Relaxed point defects in CdCrO4 (Cmcm)

Each is one defect in a periodic cell, named by the atoms that it adds and removes. Nearby atoms may have rearranged, and its site needn't be the most stable one. Unless it was free, the lattice is the bulk crystal's, which may come from another functional.

One O vacancy (Cd12Cr12O47, charge +2), loosely relaxed in r2SCAN:
71
Lattice="8.5176 -4.3486 0 0 8.6972 6.9633 0 -8.6972 6.9633" pbc="T T T"
O 7.112 -4.727 1.654
Cr 2.875 -1.155 1.735
O 4.271 -0.215 1.656
O 1.517 -0.163 1.791
O 8.055 -2.323 2.438
O 5.658 -6.46 3.089
O 2.916 -2.06 3.061
Cd 2.878 -4.323 3.5
Cd 8.499 -4.339 3.477
Cd 5.602 0.053 3.495
O 8.505 -6.548 3.879
O 5.624 -2.184 3.91
O 2.927 2.282 3.93
O 7.191 0.07 5.126
Cr 2.82 -7.533 5.215
O 1.375 -4.052 5.181
O 4.319 -4.132 5.216
O 7.077 -4.039 5.195
Cr 0.007 -3.088 5.224
Cr 5.666 -3.131 5.219
O 4.202 0.31 5.238
O 1.453 0.391 5.168
Cr 2.851 1.304 5.229
O 1.463 4.517 5.202
Cr 0.024 5.393 5.221
O 7.105 -8.353 5.284
O 0.054 -2.149 6.539
O 2.978 -6.635 6.551
O 5.648 -2.252 6.574
O 8.473 1.811 6.648
O 2.853 2.173 6.589
Cd 5.51 -8.277 6.873
Cd 2.824 -4.419 6.926
Cd 5.694 -0.046 6.947
O 6.562 -10.896 6.997
Cd 0 0.061 6.959
Cd 0.149 8.304 7.014
Cd 2.759 4.359 7.095
O 5.686 -6.137 7.285
O 0.635 -5.422 7.427
O 5.589 2.162 7.389
O 0.058 2.256 7.408
O 2.78 6.62 7.372
O 2.79 -2.262 7.475
Cr 7.76 -10.121 8.12
O 7.039 -8.736 8.611
Cr 5.653 -5.38 8.714
Cr 2.832 -1.269 8.749
O 1.471 -0.292 8.695
O 4.219 -0.344 8.703
O 7.117 -0.292 8.73
Cr 5.667 3.107 8.693
O 4.348 4.144 8.719
O 4.204 -4.505 8.784
O 7.004 -4.408 8.791
Cr 0.001 3.136 8.761
O 1.35 4.134 8.816
O 5.683 -6.422 9.946
O 8.514 -2.157 10.071
O 2.822 -2.118 10.137
Cd 0.069 -0.044 10.435
Cd 5.701 0.027 10.427
Cd 3.172 -4.21 10.726
O 2.778 2.09 10.869
O 0.016 -2.253 10.958
O 6.004 -2.116 11.275
O 4.154 0.137 12.092
O 7.133 -4.251 12.269
O 1.398 0.264 12.273
Cr 6.032 -3.075 12.543
O 4.541 -3.766 12.64

One O vacancy (Cd12Cr12O47, charge +1, atomic moments summing to 0.9 μB), loosely relaxed in r2SCAN:
71
Lattice="8.5176 -4.3486 0 0 8.6972 6.9633 0 -8.6972 6.9633" pbc="T T T"
O 7.085 -4.758 1.701
Cr 2.851 -1.157 1.731
O 4.22 -0.191 1.676
O 1.473 -0.19 1.765
O 8.066 -2.343 2.442
O 5.636 -6.501 3.11
O 2.889 -2.068 3.057
Cd 2.876 -4.322 3.502
Cd 8.49 -4.31 3.481
Cd 5.643 0.041 3.468
O 8.497 -6.519 3.868
O 5.604 -2.192 3.94
O 2.912 2.281 3.929
O 4.194 -8.542 5.148
O 7.194 0.087 5.142
Cr 2.846 -7.531 5.217
O 1.382 -4.024 5.155
O 7.063 -4.043 5.217
Cr 0.009 -3.066 5.209
Cr 5.651 -3.137 5.249
O 4.211 0.306 5.206
O 1.456 0.378 5.169
Cr 2.855 1.294 5.219
O 1.468 4.513 5.196
Cr 0.04 5.403 5.22
O 7.124 -8.337 5.263
O 4.303 -4.131 5.254
O 0.054 -2.134 6.531
O 2.969 -6.643 6.564
O 5.642 -2.251 6.602
O 8.511 1.839 6.635
O 2.862 2.151 6.585
Cd 5.546 -8.333 6.897
Cd 2.769 -4.43 6.95
Cd 5.69 -0.04 6.933
O 6.596 -10.889 6.986
Cd 0.005 0.061 6.97
Cd 0.09 8.371 6.997
Cd 2.802 4.359 7.077
O 5.667 -6.16 7.287
O 0.661 -5.356 7.439
O 5.582 2.147 7.403
O 0.064 2.261 7.378
O 2.8 6.622 7.364
O 2.762 -2.256 7.479
Cr 7.785 -10.139 8.11
O 6.997 -8.747 8.606
Cr 5.642 -5.386 8.705
O 1.454 -0.289 8.724
O 4.207 -0.345 8.693
O 7.13 -0.284 8.708
Cr 0.016 3.148 8.73
Cr 5.653 3.08 8.721
O 4.195 -4.507 8.776
O 6.996 -4.413 8.772
Cr 2.816 -1.266 8.755
O 1.363 4.145 8.779
O 4.338 4.122 8.75
O 5.672 -6.415 9.948
O 0.024 2.206 10.038
O 2.823 -2.119 10.137
Cd 5.707 -0.012 10.422
Cd 0.018 -0.028 10.472
Cd 3.236 -4.201 10.76
O 0.034 -2.258 10.946
O 2.805 2.105 10.874
O 6.008 -2.093 11.24
O 7.186 -4.236 12.299
O 1.454 0.24 12.25
Cr 6.006 -3.057 12.523
O 4.522 -3.832 12.632

One Cr vacancy (Cd12Cr11O48, charge -4), loosely relaxed in r2SCAN:
71
Lattice="8.5176 -4.3486 0 0 8.6972 6.9633 0 -8.6972 6.9633" pbc="T T T"
O 6.974 -4.639 1.745
Cr 2.804 -1.325 1.738
O 1.36 -0.509 1.743
O 4.032 -0.231 1.733
O 0.074 2.006 2.369
O 5.674 -6.513 3.094
O 2.89 -2.238 3.091
Cd 8.489 -4.249 3.448
Cd 5.781 0.012 3.369
Cd 2.881 -4.409 3.529
O 8.514 -6.511 3.88
O 2.791 2.092 3.861
O 5.636 -2.295 3.953
O 4.259 0.223 5.104
O 7.152 -8.435 5.168
O 1.368 -4.096 5.163
O 7.049 -4.129 5.243
Cr 0.004 -3.127 5.183
O 1.471 0.215 5.203
Cr 2.865 1.163 5.17
O 4.263 -8.468 5.339
Cr 2.856 -7.546 5.272
Cr 5.652 -3.186 5.295
O 7.147 0.237 5.268
O 1.365 4.574 5.286
Cr 0.001 5.543 5.26
O 4.259 -4.128 5.355
O 5.649 -10.989 6.498
O 0.019 -2.236 6.533
O 2.897 2.08 6.518
O 2.752 -6.626 6.588
O 5.71 -2.225 6.606
O 8.506 2.144 6.578
Cd 5.664 -0.012 6.929
Cd 2.87 4.291 6.931
Cd 8.502 -13.008 6.982
Cd 0.031 -0.03 6.955
Cd 5.787 -8.68 7.069
Cd 2.7 -4.333 7.086
O 2.884 6.469 7.338
O 5.557 -6.334 7.355
O 2.945 -1.963 7.382
O 0.014 2.221 7.366
O 5.681 2.186 7.352
O 8.478 -11.071 7.984
O 7.007 -8.675 8.703
Cr 5.692 -5.442 8.698
O 7.178 -4.609 8.7
O 4.472 -4.33 8.698
O 1.487 -4.231 8.731
Cr 2.899 -1.051 8.707
O 7.158 -0.256 8.712
O 1.502 -0.114 8.699
O 4.271 -0.064 8.696
Cr 0.01 3.132 8.71
Cr 5.642 3.093 8.705
O 4.25 4.036 8.707
O 1.385 4.08 8.712
O 5.555 -6.333 10.042
O 0.012 2.208 10.043
O 2.953 -1.931 10.055
Cd 2.737 -4.296 10.345
Cd 0.032 -0.046 10.443
Cd 5.654 -0.009 10.48
O 5.717 -2.223 10.809
O 0.017 -2.246 10.886
O 2.879 2.079 10.892
O 4.264 -4.118 12.072
Cr 5.66 -3.182 12.121
O 7.047 -4.137 12.159
O 1.477 0.181 12.191

One Cr vacancy (Cd12Cr11O48, charge -3, atomic moments summing to 0.8 μB), loosely relaxed in r2SCAN:
71
Lattice="8.5176 -4.3486 0 0 8.6972 6.9633 0 -8.6972 6.9633" pbc="T T T"
O 6.972 -4.607 1.749
Cr 2.786 -1.311 1.732
O 1.328 -0.497 1.737
O 3.996 -0.206 1.729
O 0.093 2.046 2.325
O 5.682 -6.501 3.09
O 2.879 -2.218 3.085
Cd 5.747 0.039 3.378
Cd 2.869 -4.397 3.529
Cd 8.487 -4.297 3.454
O 8.508 -6.549 3.874
O 5.603 -2.286 3.948
O 2.812 2.101 3.865
O 4.246 0.229 5.121
O 7.144 -8.453 5.18
O 1.366 -4.112 5.172
O 7.054 -4.117 5.224
Cr 0 -3.148 5.189
O 1.46 0.232 5.193
Cr 2.859 1.173 5.171
O 4.252 -8.468 5.329
Cr 2.859 -7.536 5.277
O 4.266 -4.127 5.349
Cr 5.651 -3.18 5.281
O 7.141 0.218 5.26
Cr 8.516 1.169 5.258
O 1.362 4.553 5.273
O 5.633 -10.987 6.502
O 0.016 -2.245 6.528
O 2.89 2.085 6.519
O 2.802 -6.611 6.585
O 5.713 -2.229 6.595
O 8.506 2.095 6.591
Cd 5.665 -0.011 6.934
Cd 2.864 4.3 6.928
Cd 0.031 -0.036 6.955
Cd 8.478 4.325 6.971
Cd 5.773 -8.665 7.072
Cd 2.723 -4.302 7.085
O 2.878 6.485 7.337
O 5.575 -6.337 7.361
O 2.941 -1.947 7.381
O 0.015 2.222 7.368
O 5.691 2.203 7.359
O 0.018 -6.692 7.98
O 6.971 -8.807 8.717
Cr 5.704 -5.438 8.702
O 7.192 -4.613 8.703
O 1.5 -4.29 8.728
O 4.489 -4.322 8.697
Cr 2.901 -1.036 8.708
O 7.163 -0.258 8.708
O 1.508 -0.096 8.699
O 4.28 -0.056 8.701
Cr 0.013 3.131 8.708
Cr 5.644 3.105 8.709
O 4.248 4.034 8.708
O 1.389 4.077 8.711
O 5.568 -6.328 10.048
O 0.013 2.213 10.041
O 2.945 -1.921 10.054
Cd 2.756 -4.274 10.34
Cd 0.038 -0.049 10.445
Cd 5.664 -0.015 10.477
O 5.717 -2.232 10.817
O 0.018 -2.255 10.897
O 2.887 2.08 10.897
O 4.269 -4.12 12.078
Cr 5.662 -3.184 12.131
O 7.054 -4.133 12.171
O 1.47 0.208 12.208

One interstitial O atom (Cd12Cr12O49, charge -2), loosely relaxed in r2SCAN:
73
Lattice="8.5176 -4.3486 0 0 8.6972 6.9633 0 -8.6972 6.9633" pbc="T T T"
Cd 0.096 -0.028 0.02
O 7.1 -4.652 1.74
Cr 2.752 -1.435 1.736
O 4.248 -0.841 1.739
O 1.555 -0.222 1.74
O 5.707 -6.515 3.07
O 2.592 -2.317 3.092
O 0.033 2.195 3.073
Cd 5.643 0.312 3.424
Cd 2.845 -4.464 3.482
Cd 0.095 -0.025 3.459
O 0 -2.256 3.932
O 5.656 -2.059 3.942
O 2.818 2.109 4.005
Cr 2.825 -7.547 5.143
O 4.309 -4.052 5.148
O 7.069 -4.025 5.077
O 4.205 -8.486 5.202
O 1.365 -4.202 5.224
Cr 0.02 -3.201 5.245
Cr 5.687 -3.085 5.177
O 4.195 0.205 5.249
O 7.119 0.243 5.179
O 1.364 4.499 5.212
Cr 0.016 5.496 5.196
O 7.122 -8.449 5.264
O 1.441 0.197 5.297
Cr 2.819 1.15 5.303
O 2.822 -6.585 6.438
O 5.66 -10.746 6.495
O 8.516 2.089 6.513
O 0.091 -2.304 6.581
O 5.711 -2.265 6.576
O 2.85 2.033 6.663
Cd 5.652 -8.347 7.026
Cd 2.922 -4.363 6.953
Cd 8.358 -4.422 6.957
Cd 5.693 -0.051 6.954
Cd 2.846 4.242 6.954
O 5.92 -5.913 7.107
O 2.596 6.393 7.333
O 0.041 -6.502 7.365
O 2.838 -2.122 7.366
O 0.008 2.201 7.363
O 5.709 2.185 7.371
O 7.242 -8.949 8.698
O 4.951 -7.238 8.722
Cr 0.055 -5.58 8.701
Cr 5.641 -5.501 8.715
O 1.45 -4.647 8.704
O 4.295 -4.464 8.702
O 7.13 -4.482 8.708
Cr 2.843 -1.207 8.703
O 4.238 -0.258 8.705
O 7.156 -0.261 8.701
O 1.493 -0.249 8.701
Cr 0.003 3.103 8.699
Cr 5.72 3.103 8.702
O 1.389 4.033 8.697
O 4.354 4.069 8.701
O 2.834 -2.123 10.039
O 0.013 2.206 10.04
O 5.907 -5.889 10.321
Cd 2.927 -4.364 10.454
Cd 8.369 -4.411 10.452
Cd 5.696 -0.049 10.454
O 2.857 2.028 10.743
O 0.079 -2.299 10.828
O 5.716 -2.26 10.827
O 1.45 0.194 12.111
Cr 5.691 -3.078 12.227
O 4.312 -4.045 12.258
O 7.075 -4.017 12.329

One interstitial O atom (Cd12Cr12O49, charge -1, atomic moments summing to 0.9 μB), loosely relaxed in r2SCAN:
73
Lattice="8.5176 -4.3486 0 0 8.6972 6.9633 0 -8.6972 6.9633" pbc="T T T"
Cd 0.064 -0.012 0.019
O 7.087 -4.626 1.737
Cr 2.761 -1.407 1.749
O 1.541 -0.229 1.745
O 4.264 -0.768 1.774
O 5.71 -6.499 3.07
O 2.611 -2.3 3.091
O 0.019 2.214 3.068
Cd 5.637 0.241 3.374
Cd 2.851 -4.463 3.487
Cd 0.06 -0.021 3.464
O 0.013 -2.255 3.922
O 5.67 -2.106 3.935
O 2.803 2.132 3.957
O 7.074 -4.047 5.136
O 4.224 -8.477 5.215
O 7.146 -8.464 5.244
Cr 2.844 -7.536 5.171
O 1.384 -4.189 5.222
O 4.319 -4.074 5.178
Cr 0.034 -3.197 5.236
Cr 5.691 -3.099 5.197
O 4.212 0.229 5.184
O 7.117 0.26 5.161
O 1.353 4.536 5.222
Cr 0 5.527 5.194
O 1.459 0.202 5.258
Cr 2.826 1.167 5.251
O 5.679 -10.804 6.518
O 2.839 -6.563 6.459
O 8.498 2.104 6.519
O 0.094 -2.297 6.572
O 5.697 -2.25 6.578
O 2.855 2.038 6.616
Cd 5.686 -0.026 6.927
Cd 5.681 -8.496 6.998
Cd 2.923 -4.357 6.969
Cd 8.418 -4.426 6.962
Cd 2.843 4.248 6.956
O 5.988 -6.087 7.198
O 0.017 -6.475 7.373
O 8.501 -2.171 7.361
O 2.848 -2.128 7.376
O 5.703 2.2 7.37
O 2.639 6.418 7.353
O 4.866 -7.143 8.542
O 7.222 -8.912 8.71
Cr 0.043 -5.557 8.706
O 1.45 -4.638 8.704
O 7.085 -4.55 8.723
Cr 8.506 -1.253 8.689
Cr 2.847 -1.196 8.7
O 7.153 -0.259 8.679
O 1.481 -0.242 8.691
O 4.234 -0.247 8.693
Cr 5.712 3.116 8.702
O 1.384 4.011 8.696
O 4.338 4.073 8.704
Cr 5.652 -5.511 8.834
O 4.349 -4.457 8.757
O 8.489 -2.152 10.033
O 2.839 -2.101 10.042
O 5.826 -6.053 10.382
Cd 5.704 -0.031 10.442
Cd 8.469 -4.379 10.452
Cd 2.876 -4.33 10.473
O 0.06 -2.255 10.828
O 5.689 -2.245 10.835
O 2.852 2.026 10.765
O 4.315 -4.063 12.242
Cr 5.691 -3.097 12.212
O 1.472 0.2 12.161
O 7.081 -4.035 12.262

One interstitial Cd atom (Cd13Cr12O48, charge +1, atomic moments summing to 0.9 μB), loosely relaxed in r2SCAN:
73
Lattice="8.5176 -4.3486 0 0 8.6972 6.9633 0 -8.6972 6.9633" pbc="T T T"
O 7.033 -4.517 1.738
Cr 2.817 -1.207 1.738
O 1.441 -0.251 1.739
O 4.188 -0.247 1.739
O 5.672 -6.384 3.073
O 2.817 -2.121 3.072
O 8.488 -2.13 3.07
Cd 2.826 -4.333 3.492
Cd 0.009 0.001 3.484
Cd 5.655 0.014 3.465
O 8.494 -6.569 3.936
O 5.658 -2.239 3.872
O 2.809 2.077 3.87
O 4.187 -8.473 5.227
Cr 2.817 -7.505 5.223
O 1.383 -4.109 5.231
O 4.308 -4.08 5.245
O 7.032 -4.081 5.224
Cr 5.67 -3.13 5.208
O 4.187 0.225 5.216
O 7.152 0.227 5.189
Cr 2.817 1.192 5.221
O 1.382 4.586 5.212
Cr 0.005 5.541 5.191
O 7.152 -8.47 5.258
Cr 0.005 -3.155 5.255
O 1.438 0.241 5.252
O 5.684 -2.144 6.546
O 2.849 2.138 6.534
O 8.496 2.125 6.512
O 5.659 -10.939 6.575
O 2.81 -6.622 6.575
O 0.014 -2.26 6.601
Cd 5.683 0.16 6.898
Cd 0.01 -8.696 6.958
Cd 5.654 -8.682 6.978
Cd 2.817 -4.416 6.986
Cd 8.507 -4.4 6.979
Cd 2.826 4.365 6.95
O 5.669 -6.46 7.286
O 8.49 -10.823 7.366
O 2.802 -2.153 7.378
O 0.063 2.203 7.377
O 5.672 2.317 7.364
O 2.818 6.578 7.366
Cr 8.487 -9.912 8.701
O 7.118 -8.95 8.703
Cr 5.675 -5.659 8.701
O 1.347 -4.607 8.702
O 4.341 -4.463 8.703
O 7.014 -4.458 8.703
Cd 5.667 -2.62 8.706
Cr 2.823 -1.229 8.702
O 4.318 -0.417 8.703
O 7.039 -0.431 8.703
O 1.515 -0.206 8.704
Cr 0.028 3.126 8.701
Cr 5.664 3.229 8.701
O 1.323 4.165 8.702
O 4.277 4.166 8.702
O 2.805 -2.159 10.021
O 0.062 2.199 10.023
O 5.669 -6.465 10.112
Cd 2.816 -4.417 10.42
Cd 8.505 -4.401 10.429
Cd 5.685 0.16 10.51
O 0.014 -2.259 10.811
O 5.688 -2.141 10.866
O 2.849 2.139 10.875
O 4.309 -4.079 12.161
O 7.032 -4.082 12.183
Cr 5.671 -3.13 12.201
O 1.439 0.24 12.154

One interstitial Cr atom (Cd12Cr13O48, charge +6), loosely relaxed in r2SCAN:
73
Lattice="8.5176 -4.3486 0 0 8.6972 6.9633 0 -8.6972 6.9633" pbc="T T T"
Cd 0.034 -0.011 0.04
O 6.989 -4.494 1.738
Cr 2.873 -1.185 1.74
O 1.487 -0.25 1.744
O 4.251 -0.208 1.74
O 5.598 -6.334 3.082
O 2.883 -2.103 3.072
O 8.361 -2.141 3.069
Cd 0.025 -0.009 3.44
Cd 2.802 -4.307 3.466
Cd 5.648 0.082 3.453
O 2.974 2.033 3.791
O 8.38 -6.563 3.906
O 5.645 -2.163 4.228
O 1.361 -4.047 5.147
O 7.146 0.208 5.132
O 4.268 -8.486 5.152
Cr 8.487 -7.467 5.238
O 7.019 -4.165 5.241
O 1.51 0.26 5.158
Cr 2.896 1.198 5.179
Cr 8.482 1.228 5.212
O 7.152 -8.49 5.323
Cr 2.897 -7.505 5.257
O 4.265 0.218 5.282
O 1.362 4.649 5.29
O 4.318 -4.124 5.359
Cr 5.686 -3.236 5.392
O 8.381 2.125 6.549
O 2.868 2.192 6.452
O 2.978 -6.676 6.65
O 8.496 -6.56 6.579
Cd 2.617 -4.541 6.904
Cd 0.163 -0.029 6.887
Cd 5.811 0.251 6.87
Cd 5.638 -8.604 6.985
O 5.787 -2.435 6.989
Cd 2.803 4.398 6.967
O 8.365 -10.84 7.364
O 5.64 -6.198 7.398
O 2.49 -2.314 7.366
O 0.175 2.172 7.377
O 5.613 2.345 7.377
O 2.882 6.599 7.366
Cr 8.415 -9.933 8.699
O 7.105 -8.876 8.696
Cr 5.772 -5.302 8.706
O 1.363 -4.738 8.699
O 7.182 -4.404 8.707
O 4.579 -3.929 8.714
Cr 5.524 -2.352 8.708
Cr 2.643 -1.451 8.698
O 4.392 -1.02 8.706
O 6.824 -0.786 8.706
O 1.615 -0.178 8.696
Cr 0.033 3.062 8.702
Cr 5.615 3.271 8.705
O 4.213 4.208 8.694
O 1.152 4.255 8.696
O 5.643 -6.213 10.003
O 2.479 -2.317 10.025
O 0.181 2.174 10.028
O 5.795 -2.433 10.422
Cd 2.619 -4.528 10.493
Cd 0.166 -0.027 10.516
Cd 5.824 0.269 10.539
O 8.487 -6.556 10.841
O 2.861 2.189 10.953
O 4.322 -4.12 12.041
Cr 5.692 -3.233 12.02
O 7.024 -4.162 12.173
O 1.51 0.251 12.244
O 5.645 -2.162 13.185

One interstitial Cr atom (Cd12Cr13O48, charge +4, atomic moments summing to 1.8 μB), loosely relaxed in r2SCAN:
73
Lattice="8.5176 -4.3486 0 0 8.6972 6.9633 0 -8.6972 6.9633" pbc="T T T"
Cd 0.004 0.016 0.051
O 6.984 -4.579 1.741
Cr 2.875 -1.166 1.74
O 1.485 -0.231 1.741
O 4.249 -0.178 1.741
O 5.639 -6.478 3.065
O 2.885 -2.088 3.067
O 8.386 -2.11 3.063
Cd 0.002 0.011 3.429
Cd 5.674 0.086 3.447
Cd 2.817 -4.293 3.471
O 2.953 2.079 3.747
O 8.425 -6.546 3.903
O 2.887 -6.505 4.028
O 5.664 -2.175 4.151
O 1.492 0.294 5.124
Cr 2.886 1.225 5.125
O 4.235 -8.473 5.245
Cr 8.476 -7.461 5.223
O 1.342 -4.059 5.163
O 4.234 0.226 5.197
O 7.119 0.251 5.187
Cr 8.477 1.24 5.221
O 7.118 -8.449 5.258
Cr 2.887 -7.474 5.316
O 4.32 -4.131 5.299
O 7.036 -4.133 5.265
O 1.341 4.64 5.28
Cr 5.68 -3.213 5.351
O 2.883 2.197 6.411
O 8.428 2.154 6.542
O 8.483 -6.555 6.574
O 2.954 -6.619 6.693
Cd 2.663 -4.461 6.918
O 5.703 -2.357 6.867
Cd 0.188 -0.042 6.891
Cd 5.683 0.091 6.883
Cd 5.671 -8.611 6.996
Cd 2.82 4.412 6.97
O 8.392 -10.8 7.365
O 5.716 -6.16 7.402
O 2.602 -2.259 7.37
O 0.311 2.141 7.371
O 5.642 2.225 7.372
O 2.888 6.617 7.371
Cr 8.438 -9.896 8.699
O 7.125 -8.841 8.701
Cr 5.72 -5.25 8.703
O 1.37 -4.682 8.702
O 4.458 -4.059 8.704
O 6.993 -4.058 8.703
Cr 5.713 -2.485 8.702
Cr 2.771 -1.384 8.7
O 4.462 -0.915 8.703
O 6.923 -0.909 8.702
O 1.639 -0.177 8.698
Cr 0.118 3.019 8.701
Cr 5.627 3.148 8.703
O 4.224 4.075 8.703
O 1.183 4.267 8.699
O 5.719 -6.16 10.005
O 2.596 -2.258 10.03
O 0.315 2.14 10.03
Cd 2.661 -4.459 10.488
O 5.701 -2.355 10.538
Cd 0.191 -0.04 10.512
Cd 5.684 0.088 10.524
O 8.483 -6.55 10.835
O 4.32 -4.13 12.102
O 7.036 -4.129 12.141
Cr 5.68 -3.211 12.054
O 1.495 0.29 12.28
O 5.661 -2.175 13.257

One interstitial Cr atom (Cd12Cr13O48, charge +5, atomic moments summing to 0.9 μB), relaxed in r2SCAN:
73
Lattice="8.5176 -4.3486 0 0 8.6972 6.9633 0 -8.6972 6.9633" pbc="T T T"
Cd 8.507 -4.34 0.029
O 6.976 -4.575 1.737
Cr 2.862 -1.172 1.74
O 1.472 -0.243 1.743
O 4.235 -0.201 1.744
O 5.611 -6.458 3.059
O 2.857 -2.107 3.065
O 8.381 -2.141 3.066
Cd 2.801 -4.318 3.479
Cd 8.501 -4.349 3.451
Cd 5.669 0.079 3.454
O 2.919 2.07 3.755
O 8.446 -6.554 3.888
O 2.895 -6.504 4.029
O 5.661 -2.185 4.14
Cr 2.874 1.22 5.135
O 4.227 -8.488 5.245
O 7.124 -8.458 5.248
Cr 8.479 -7.469 5.217
O 1.349 -4.065 5.168
O 4.23 0.229 5.199
O 1.487 0.288 5.15
O 7.11 0.252 5.193
Cr 8.47 1.233 5.225
Cr 2.877 -7.489 5.309
O 4.313 -4.129 5.307
O 7.028 -4.143 5.267
O 1.339 4.631 5.274
Cr 5.674 -3.216 5.351
O 2.901 2.201 6.424
O 8.476 -6.56 6.561
O 8.434 2.143 6.557
O 2.928 -6.647 6.694
Cd 2.675 -4.48 6.93
O 5.703 -2.36 6.869
Cd 0.163 -0.042 6.914
Cd 5.679 0.089 6.894
Cd 5.669 -8.603 6.986
Cd 2.801 4.395 6.957
O 8.382 -10.826 7.366
O 5.699 -6.184 7.406
O 2.574 -2.278 7.385
O 0.291 2.149 7.37
O 5.608 2.25 7.367
O 2.863 6.6 7.369
Cr 8.426 -9.918 8.702
O 7.103 -8.876 8.705
Cr 5.709 -5.266 8.706
O 1.347 -4.701 8.704
O 4.445 -4.077 8.707
O 6.996 -4.096 8.708
Cr 5.698 -2.475 8.703
Cr 2.755 -1.396 8.707
O 4.453 -0.94 8.702
O 6.906 -0.889 8.699
O 1.635 -0.178 8.7
Cr 0.103 3.03 8.698
Cr 5.611 3.17 8.699
O 4.198 4.108 8.699
O 1.187 4.266 8.695
O 5.696 -6.193 10
O 2.576 -2.261 10.043
O 0.294 2.155 10.03
Cd 2.677 -4.46 10.472
O 5.704 -2.354 10.535
Cd 0.167 -0.032 10.493
Cd 5.678 0.09 10.521
O 8.474 -6.553 10.847
O 4.31 -4.12 12.095
O 7.028 -4.136 12.14
Cr 5.675 -3.208 12.054
O 1.482 0.278 12.258
O 5.659 -2.179 13.264

One interstitial Cr atom (Cd12Cr13O48, charge +3, atomic moments summing to 2.7 μB), loosely relaxed in r2SCAN:
73
Lattice="8.5176 -4.3486 0 0 8.6972 6.9633 0 -8.6972 6.9633" pbc="T T T"
Cd 8.506 -4.334 0.039
O 6.983 -4.598 1.74
Cr 2.863 -1.161 1.739
O 1.47 -0.231 1.74
O 4.235 -0.173 1.74
O 5.639 -6.5 3.064
O 2.875 -2.085 3.064
O 8.407 -2.108 3.066
Cd 8.505 -4.336 3.44
Cd 5.679 0.086 3.443
Cd 2.823 -4.296 3.476
O 2.923 2.083 3.756
O 8.445 -6.554 3.898
O 5.668 -2.169 4.099
O 1.491 0.281 5.137
Cr 2.875 1.222 5.129
Cr 8.485 -7.463 5.224
O 1.344 -4.069 5.175
O 7.038 -4.13 5.243
O 4.233 0.236 5.185
O 7.123 0.258 5.183
Cr 8.486 1.237 5.22
O 4.234 -8.464 5.256
O 7.122 -8.442 5.262
Cr 2.877 -7.478 5.311
O 4.317 -4.123 5.27
Cr 5.681 -3.191 5.323
O 1.345 4.631 5.267
O 2.877 2.188 6.42
O 8.446 2.144 6.548
O 8.494 -6.551 6.57
O 2.923 -6.618 6.685
O 5.704 -2.332 6.786
Cd 2.712 -4.442 6.92
Cd 0.148 -0.027 6.898
Cd 5.681 0.057 6.878
Cd 5.676 -8.61 7
Cd 2.826 4.407 6.964
O 8.409 -10.8 7.37
O 5.711 -6.189 7.401
O 2.602 -2.245 7.37
O 0.302 2.154 7.371
O 5.641 2.202 7.374
O 2.878 6.619 7.373
Cr 8.458 -9.892 8.701
O 7.138 -8.842 8.702
Cr 5.716 -5.272 8.704
O 1.383 -4.678 8.703
O 4.44 -4.111 8.705
O 7.003 -4.109 8.704
Cr 5.708 -2.49 8.702
Cr 2.772 -1.367 8.7
O 4.445 -0.879 8.702
O 6.937 -0.867 8.702
O 1.629 -0.168 8.699
Cr 0.109 3.037 8.7
Cr 5.627 3.126 8.702
O 4.226 4.057 8.703
O 1.197 4.272 8.698
O 5.714 -6.188 10.008
O 2.597 -2.245 10.029
O 0.307 2.153 10.028
Cd 2.713 -4.439 10.486
Cd 0.151 -0.024 10.505
Cd 5.684 0.055 10.527
O 5.706 -2.329 10.619
O 8.493 -6.545 10.84
O 2.879 2.184 10.983
O 4.32 -4.122 12.134
Cr 5.683 -3.188 12.082
O 7.043 -4.123 12.163
O 1.492 0.277 12.267
O 5.667 -2.167 13.306

O in place of one Cd atom (Cd11Cr12O49, charge +2), loosely relaxed in r2SCAN:
72
Lattice="8.5176 -4.3486 0 0 8.6972 6.9633 0 -8.6972 6.9633" pbc="T T T"
Cr 2.882 -1.231 1.79
O 1.561 -0.254 1.83
O 4.278 -0.309 1.75
O 6.959 -4.566 1.871
O 5.653 -6.509 3.134
O 2.876 -2.156 3.118
O 0.065 2.246 3.128
Cd 0.003 0.025 3.427
Cd 2.825 -4.397 3.505
Cd 5.698 0.03 3.506
O 0.003 -2.238 3.903
O 5.707 -2.194 3.911
O 2.845 2.129 3.884
O 7.116 -8.46 5.224
Cr 8.512 -7.521 5.215
O 1.367 -4.152 5.205
O 4.304 -4.083 5.238
O 7.067 -4.078 5.206
Cr 5.684 -3.121 5.233
O 1.49 0.224 5.17
O 4.26 0.276 5.223
Cr 2.855 1.205 5.205
O 1.334 4.728 5.237
Cr 0.069 5.759 5.177
O 4.138 -8.52 5.341
Cr 2.77 -7.627 5.364
O 7.192 0.59 5.351
O 5.715 -11.035 6.545
O 2.809 2.112 6.541
O 0.35 6.972 6.522
O 0.016 -2.266 6.551
O 5.705 -2.192 6.558
O 2.734 -6.699 6.651
Cd 2.794 -4.279 6.947
Cd 0.043 -0.01 6.9
Cd 5.792 -8.827 7.02
Cd 5.59 0.03 7.028
Cd 2.891 4.328 7.003
O 5.603 -6.548 7.298
O 0.004 -6.404 7.435
O 8.515 -2.115 7.381
O 2.823 -2.042 7.41
O 5.752 2.25 7.403
O 2.811 6.56 7.387
O 7.018 -4.633 8.533
Cr 5.641 -5.6 8.602
O 4.285 -4.624 8.617
Cr 0.034 -5.528 8.745
O 1.416 -4.547 8.717
Cr 8.505 -1.171 8.689
O 7.135 -0.208 8.665
O 1.372 4.122 8.688
O 7.166 -8.906 8.792
Cr 2.789 -1.151 8.754
O 1.387 -0.212 8.75
O 4.152 -0.177 8.784
Cr 5.671 3.134 8.772
O 4.243 4.042 8.761
O 5.679 -6.467 9.967
O 2.799 -2.088 10.07
O 8.483 -2.055 10.051
Cd 8.309 -4.249 10.304
Cd 2.869 -4.346 10.392
Cd 5.692 -0.012 10.458
O 0.064 -2.204 10.741
O 5.598 -2.216 10.836
O 2.701 1.968 11.009
O 6.908 -4.212 11.989
Cr 5.622 -3.193 12.131
O 4.195 -4.096 12.165
O 1.266 -0.067 12.202
O 0.558 -0.38 13.383
